Relaxed structures: P4/nmm LaCuOS(102) on C2/m Gd3BiO3(100)

1 cell of LaCuOS(102) on 1 of Gd3BiO3(100), with [010] along [010]; the film is strained by +1.7% and −0.8% in the plane and −0.2% along its normal. The learned potential PET-MAD placed the film on the substrate, for up to three pairs of terminations. DFT then relaxed up to 6 Å on each side of the interface, with the rest of the substrate held and the rest of the film rigid, and the same atoms of each slab alone.

The interface (8 Bi, 14 Cu, 24 Gd, 14 La, 38 O and 14 S atoms), relaxed in r2SCAN+rVV10:
112
Lattice="3.9347 0 0 0 11.7942 0 0 0 56" pbc="T T F"
O 3.933 2.961 7.05
Bi 1.965 8.061 7.265
Gd 3.932 5.14 7.675
Gd 3.93 10.626 7.73
Gd 1.966 2.316 7.857
O 1.965 11.754 8.007
O 1.966 4.477 8.379
O 3.933 5.829 9.775
O 3.934 10.346 9.931
Gd 3.931 7.993 10.084
Gd 1.964 11.494 10.419
Bi 0 2.198 10.544
Gd 1.966 5.072 10.565
O 1.966 7.558 11.148
O 1.967 11.376 12.616
Gd 1.967 2.103 13.291
Bi 0 4.946 13.274
Gd 1.967 7.511 13.382
O 0 8.603 13.745
Gd 0 10.92 13.656
O 0 1.306 14.08
O 1.967 2.689 15.485
O 1.967 7.186 15.82
Gd 1.967 4.869 15.908
Gd 0 8.278 16.183
Gd 0 1.891 16.274
Bi 1.967 10.843 16.291
O 0 4.413 16.949
O 0 8.219 18.409
Bi 1.967 1.788 19.067
Gd 0 10.74 19.084
Gd 0 4.353 19.175
Gd 1.967 7.762 19.45
O 1.967 5.445 19.538
O 1.967 9.942 19.873
O 0 11.325 21.278
O 0 4.028 21.613
Gd 0 1.711 21.701
Gd 1.967 5.12 21.976
Bi 0 7.685 22.084
Gd 1.967 10.528 22.067
O 1.967 1.255 22.742
O 1.968 5.014 24.158
Gd 1.969 7.589 24.832
Bi 0.001 10.388 24.929
Gd 1.968 1.121 25.034
Gd 0.001 4.564 25.183
O 0.001 2.237 25.481
O 0.001 6.751 25.538
O 1.969 8.121 27.075
O 1.968 0.878 27.424
Bi 1.969 4.535 27.746
Gd 0.002 7.25 27.733
Gd 1.969 10.305 27.657
Gd 0.001 2.049 27.803
O 0.002 9.548 28.573
O 0.003 6.685 30.001
Cu 0.004 0.771 30.807
S 0.003 3.055 30.773
La 1.97 5.657 30.867
La 0.003 8.936 30.903
S 1.971 11.44 30.94
O 1.971 7.884 31.671
Cu 1.97 2.35 31.797
Cu 0.003 3.453 33.205
O 0.004 9.284 33.229
S 0.003 5.77 33.628
La 0.004 11.575 33.781
La 1.971 8.311 34.041
S 1.971 2.369 34.14
Cu 1.971 4.787 34.564
O 1.971 10.639 34.623
O 0.004 0.219 36.054
Cu 0.005 6.123 36.07
La 0.005 2.503 36.628
S 0.003 8.483 36.585
La 1.971 11.089 36.937
S 1.97 5.113 36.98
O 1.972 1.584 37.511
Cu 1.971 7.483 37.498
O 0.004 2.975 38.942
Cu 0.005 8.879 38.958
La 0.005 5.26 39.516
S 0.003 11.239 39.472
La 1.971 2.051 39.825
S 1.97 7.869 39.868
O 1.972 4.341 40.399
Cu 1.971 10.239 40.386
O 0.004 5.732 41.829
Cu 0.005 11.635 41.846
S 0.003 2.201 42.36
La 0.005 8.016 42.404
La 1.971 4.807 42.713
S 1.97 10.625 42.756
Cu 1.971 1.201 43.274
O 1.972 7.097 43.287
Cu 0.005 2.578 44.746
O 0.004 8.493 44.712
S 0.006 4.931 45.165
La 0.004 10.783 45.249
S 1.973 1.518 45.646
La 1.969 7.54 45.58
Cu 1.971 3.863 46.13
O 1.972 9.861 46.162
Cu 0.005 5.045 47.51
O 0.007 11.219 47.612
S 0.006 7.66 48.208
La 0.007 1.7 48.276
La 1.972 10.309 48.401
S 1.973 4.162 48.484
Cu 1.972 6.475 48.491
O 1.975 0.767 49.075

The strained slab of P4/nmm LaCuOS(102) alone (14 Cu, 14 La, 14 O and 14 S atoms), relaxed in r2SCAN+rVV10:
56
Lattice="3.9347 0 0 0 11.7942 0 0 0 32" pbc="T T F"
O 0.005 6.547 6.56
Cu 0.007 0.817 7.154
S 0.006 3.124 7.168
La 0.006 8.807 7.255
La 1.972 5.61 7.369
S 1.974 11.424 7.406
O 1.973 7.884 8.031
Cu 1.973 2.253 8.125
Cu 0.004 3.448 9.512
O 0.006 9.233 9.493
S 0.005 5.782 10.011
La 0.006 11.564 10.079
La 1.973 8.306 10.407
S 1.974 2.363 10.486
Cu 1.97 4.724 10.91
O 1.974 10.604 10.947
O 0.007 0.21 12.38
Cu 0.008 6.114 12.396
S 0.006 8.474 12.911
La 0.008 2.494 12.954
S 1.973 5.104 13.306
La 1.974 11.08 13.263
O 1.975 1.576 13.837
Cu 1.974 7.474 13.825
O 0.007 2.966 15.268
Cu 0.008 8.87 15.284
La 0.008 5.251 15.842
S 0.006 11.23 15.798
La 1.974 2.042 16.151
S 1.973 7.86 16.194
O 1.975 4.332 16.725
Cu 1.974 10.23 16.712
O 0.007 5.723 18.155
Cu 0.008 11.626 18.172
S 0.006 2.192 18.686
La 0.008 8.007 18.73
La 1.974 4.798 19.039
S 1.973 10.616 19.082
Cu 1.974 1.192 19.6
O 1.975 7.088 19.613
O 0.007 8.485 21.038
Cu 0.008 2.57 21.072
S 0.009 4.922 21.491
La 0.007 10.774 21.575
La 1.972 7.531 21.906
S 1.976 1.51 21.972
Cu 1.974 3.854 22.456
O 1.975 9.852 22.488
Cu 0.008 5.036 23.836
O 0.01 11.21 23.938
S 0.009 7.651 24.534
La 0.009 1.691 24.602
La 1.975 10.3 24.727
S 1.976 4.153 24.81
Cu 1.975 6.466 24.817
O 1.978 0.758 25.401
